Relaxed structures: P21/c La2SiO5(10-1) on Fm-3m ZrO2(110)

1 cell of La2SiO5(10-1) on 4 of ZrO2(110), with [010] along [1-10]; the film is strained by +5.0% and −4.2% in the plane and −0.3% along its normal. The learned potential PET-MAD placed the film on the substrate, for up to three pairs of terminations. DFT then relaxed up to 6 Å on each side of the interface, with the rest of the substrate held and the rest of the film rigid, and the same atoms of each slab alone.

The strained slab of P21/c La2SiO5(10-1) alone (24 La, 60 O and 12 Si atoms), relaxed in r2SCAN+rVV10:
96
Lattice="7.1852 0 0 0 10.1614 0 0 0 32" pbc="T T F"
O 6.21 5.063 6.955
O 2.954 1.343 7.286
O 4.146 8.945 7.444
O 1.527 3.811 7.548
O 0.413 8.866 7.687
La 3.978 3.626 7.784
La 5.863 7.31 7.882
Si 0.125 4.471 8.028
Si 3.835 0.25 8.124
La 0.703 1.016 8.332
La 2.239 7.639 8.398
O 3.944 5.936 8.598
O 5.146 1.024 8.664
O 6.449 3.325 8.841
O 0.461 5.837 8.944
O 2.704 9.954 9.273
O 3.626 3.428 10.063
O 5.743 7.58 10.426
O 7.071 10.008 10.431
O 1.262 2.1 10.59
O 2.297 7.382 10.703
La 5.755 2.117 10.896
La 4.041 5.769 11.007
Si 2.533 2.887 11.19
Si 6.142 8.951 11.27
La 0.435 6.054 11.457
La 2.126 9.726 11.569
O 5.863 4.464 11.803
O 4.867 9.741 11.858
O 2.165 4.275 12.006
O 3.442 1.858 12.071
O 0.041 8.382 12.388
O 6.258 1.923 13.267
O 4.152 6.041 13.605
O 2.857 8.434 13.577
O 1.451 0.604 13.765
O 0.44 5.847 13.84
La 4.187 0.605 14.109
La 5.862 4.272 14.204
Si 0.17 1.368 14.371
Si 3.764 7.396 14.457
La 2.27 4.496 14.625
La 0.596 8.162 14.72
O 4.035 2.919 14.993
O 5.046 8.157 15.064
O 0.56 2.725 15.22
O 6.447 0.335 15.257
O 2.67 6.841 15.565
O 3.634 0.38 16.44
O 5.739 4.506 16.781
O 7.041 6.894 16.752
O 1.254 9.234 16.939
O 2.267 4.305 17.016
La 5.708 9.228 17.286
La 4.034 2.732 17.377
Si 2.538 9.991 17.548
Si 6.131 5.859 17.634
La 0.439 2.956 17.802
La 2.115 6.617 17.895
O 5.861 1.38 18.168
O 4.85 6.623 18.241
O 2.15 1.187 18.396
O 3.445 8.958 18.434
O 0.041 5.303 18.739
O 6.258 9.006 19.619
O 2.857 5.355 19.928
O 4.152 2.962 19.956
O 1.429 7.65 20.125
O 0.455 2.759 20.198
La 4.17 7.662 20.429
La 5.873 1.179 20.547
Si 0.159 8.433 20.728
Si 3.775 4.328 20.8
La 2.268 1.439 20.987
La 0.552 5.1 21.106
O 4.027 10 21.297
O 5.043 5.11 21.405
O 6.423 7.372 21.565
O 0.565 9.8 21.568
O 2.695 3.771 21.93
O 3.625 7.436 22.718
O 5.857 1.385 23.049
O 7.05 3.898 23.164
O 1.178 6.212 23.284
O 2.361 1.274 23.385
La 4.082 9.753 23.608
La 5.623 6.211 23.655
Si 2.484 6.972 23.851
Si 6.195 2.743 23.97
La 0.45 10.065 24.114
La 2.352 3.581 24.213
O 5.902 8.507 24.305
O 4.785 3.392 24.445
O 2.173 8.432 24.532
O 3.351 5.864 24.682
O 0.105 2.147 25.04
